Relaxed structures from a DFT study of CH3N(CH2)NH2 adsorbed on Ir(111)

They can include metastable forms and reference structures, such as a clean host or a free molecule. Learned potentials proposed many of the starting structures, and made any amorphous part.

A slab (C2H7Ir96N2), relaxed in rev-vdW-DF2 with the first 64 atoms held:
107
Lattice="10.9144 0 0 -5.4572 9.4522 0 0 0 27.5" pbc="T T F"
Ir 1.364 0.788 6
Ir 4.093 0.788 6
Ir 6.822 0.788 6
Ir 9.55 0.788 6
Ir 0 3.151 6
Ir 2.729 3.151 6
Ir 5.457 3.151 6
Ir 8.186 3.151 6
Ir -1.364 5.514 6
Ir 1.364 5.514 6
Ir 4.093 5.514 6
Ir 6.822 5.514 6
Ir -2.729 7.877 6
Ir 0 7.877 6
Ir 2.729 7.877 6
Ir 5.457 7.877 6
Ir 0 0 8.228
Ir 2.729 0 8.228
Ir 5.457 0 8.228
Ir 8.186 0 8.228
Ir -1.364 2.363 8.228
Ir 1.364 2.363 8.228
Ir 4.093 2.363 8.228
Ir 6.822 2.363 8.228
Ir -2.729 4.726 8.228
Ir 0 4.726 8.228
Ir 2.729 4.726 8.228
Ir 5.457 4.726 8.228
Ir -4.093 7.089 8.228
Ir -1.364 7.089 8.228
Ir 1.364 7.089 8.228
Ir 4.093 7.089 8.228
Ir 0 1.575 10.456
Ir 2.729 1.575 10.456
Ir 5.457 1.575 10.456
Ir 8.186 1.575 10.456
Ir -1.364 3.938 10.456
Ir 1.364 3.938 10.456
Ir 4.093 3.938 10.456
Ir 6.822 3.938 10.456
Ir -2.729 6.301 10.456
Ir 0 6.301 10.456
Ir 2.729 6.301 10.456
Ir 5.457 6.301 10.456
Ir -4.093 8.665 10.456
Ir -1.364 8.665 10.456
Ir 1.364 8.665 10.456
Ir 4.093 8.665 10.456
Ir 1.364 0.788 12.684
Ir 4.093 0.788 12.684
Ir 6.822 0.788 12.684
Ir 9.55 0.788 12.684
Ir 0 3.151 12.684
Ir 2.729 3.151 12.684
Ir 5.457 3.151 12.684
Ir 8.186 3.151 12.684
Ir -1.364 5.514 12.684
Ir 1.364 5.514 12.684
Ir 4.093 5.514 12.684
Ir 6.822 5.514 12.684
Ir -2.729 7.877 12.684
Ir 0 7.877 12.684
Ir 2.729 7.877 12.684
Ir 5.457 7.877 12.684
Ir 0.006 -0.001 14.895
Ir 2.732 0 14.905
Ir -1.355 2.361 14.898
Ir 4.096 2.354 14.888
Ir 6.829 2.355 14.895
Ir -2.723 4.725 14.893
Ir 0.009 4.732 14.912
Ir 2.734 4.72 14.9
Ir 5.463 4.725 14.893
Ir -4.088 7.091 14.894
Ir -1.353 7.083 14.906
Ir 1.368 7.07 14.936
Ir 4.083 7.076 14.927
Ir 0.005 9.44 14.9
Ir 2.731 9.439 14.902
Ir 1.372 2.394 14.951
Ir 0.007 1.559 17.088
Ir 2.752 1.554 17.088
Ir 5.472 1.561 17.082
Ir 8.201 1.557 17.085
Ir -1.39 3.902 17.064
Ir 4.155 3.894 17.063
Ir 6.836 3.928 17.079
Ir -2.729 6.291 17.072
Ir 2.774 6.302 17.124
Ir 5.493 6.291 17.08
Ir -4.082 8.656 17.081
Ir -1.353 8.661 17.082
Ir 1.372 8.683 17.087
Ir 4.114 8.669 17.086
Ir 1.381 3.921 17.162
Ir -0.025 6.296 17.175
N 1.394 4.812 19.195
C 0.204 5.718 19.168
N 2.56 5.705 19.161
H 3.401 5.151 19.386
H -0.65 5.13 19.529
H 2.432 6.467 19.849
H 0.374 6.571 19.853
H 0.577 3.243 20.299
H 2.36 3.284 20.28
C 1.454 3.9 20.356
H 1.441 4.476 21.297

A slab (C2H7Ir96N2), relaxed in rev-vdW-DF2 with the first 64 atoms held:
107
Lattice="10.9144 0 0 -5.4572 9.4522 0 0 0 27.5" pbc="T T F"
Ir 1.364 0.788 6
Ir 4.093 0.788 6
Ir 6.822 0.788 6
Ir 9.55 0.788 6
Ir 0 3.151 6
Ir 2.729 3.151 6
Ir 5.457 3.151 6
Ir 8.186 3.151 6
Ir -1.364 5.514 6
Ir 1.364 5.514 6
Ir 4.093 5.514 6
Ir 6.822 5.514 6
Ir -2.729 7.877 6
Ir 0 7.877 6
Ir 2.729 7.877 6
Ir 5.457 7.877 6
Ir 0 0 8.228
Ir 2.729 0 8.228
Ir 5.457 0 8.228
Ir 8.186 0 8.228
Ir -1.364 2.363 8.228
Ir 1.364 2.363 8.228
Ir 4.093 2.363 8.228
Ir 6.822 2.363 8.228
Ir -2.729 4.726 8.228
Ir 0 4.726 8.228
Ir 2.729 4.726 8.228
Ir 5.457 4.726 8.228
Ir -4.093 7.089 8.228
Ir -1.364 7.089 8.228
Ir 1.364 7.089 8.228
Ir 4.093 7.089 8.228
Ir 0 1.575 10.456
Ir 2.729 1.575 10.456
Ir 5.457 1.575 10.456
Ir 8.186 1.575 10.456
Ir -1.364 3.938 10.456
Ir 1.364 3.938 10.456
Ir 4.093 3.938 10.456
Ir 6.822 3.938 10.456
Ir -2.729 6.301 10.456
Ir 0 6.301 10.456
Ir 2.729 6.301 10.456
Ir 5.457 6.301 10.456
Ir -4.093 8.665 10.456
Ir -1.364 8.665 10.456
Ir 1.364 8.665 10.456
Ir 4.093 8.665 10.456
Ir 1.364 0.788 12.684
Ir 4.093 0.788 12.684
Ir 6.822 0.788 12.684
Ir 9.55 0.788 12.684
Ir 0 3.151 12.684
Ir 2.729 3.151 12.684
Ir 5.457 3.151 12.684
Ir 8.186 3.151 12.684
Ir -1.364 5.514 12.684
Ir 1.364 5.514 12.684
Ir 4.093 5.514 12.684
Ir 6.822 5.514 12.684
Ir -2.729 7.877 12.684
Ir 0 7.877 12.684
Ir 2.729 7.877 12.684
Ir 5.457 7.877 12.684
Ir 0.004 0 14.9
Ir 2.729 0.005 14.9
Ir -1.355 2.363 14.898
Ir 1.369 2.375 14.915
Ir 4.092 2.367 14.899
Ir 6.827 2.361 14.899
Ir -2.722 4.726 14.899
Ir 0.022 4.718 14.918
Ir 2.722 4.724 14.933
Ir 5.454 4.725 14.901
Ir -1.358 7.085 14.896
Ir 1.378 7.076 14.917
Ir 4.083 7.078 14.926
Ir 6.819 7.089 14.895
Ir 0.002 9.449 14.896
Ir 2.733 9.445 14.899
Ir 0.003 1.567 17.081
Ir 2.744 1.556 17.079
Ir 5.473 1.561 17.079
Ir 8.199 1.567 17.082
Ir -1.37 3.928 17.075
Ir 4.143 3.907 17.076
Ir 6.842 3.933 17.081
Ir -2.721 6.299 17.08
Ir -0.027 6.316 17.066
Ir 5.492 6.301 17.079
Ir -4.083 8.661 17.08
Ir -1.359 8.664 17.082
Ir 1.368 8.679 17.081
Ir 4.109 8.673 17.087
Ir 1.362 3.922 17.209
Ir 2.748 6.307 17.157
H 4.093 3.989 19.16
N 2.52 6.221 19.317
C 1.302 4.173 19.356
H 1.667 6.77 19.494
H 0.339 4.66 19.569
H 1.312 3.18 19.823
H 3.306 6.713 19.762
N 2.358 4.948 19.968
C 3.617 4.288 20.153
H 3.458 3.365 20.722
H 4.335 4.94 20.67
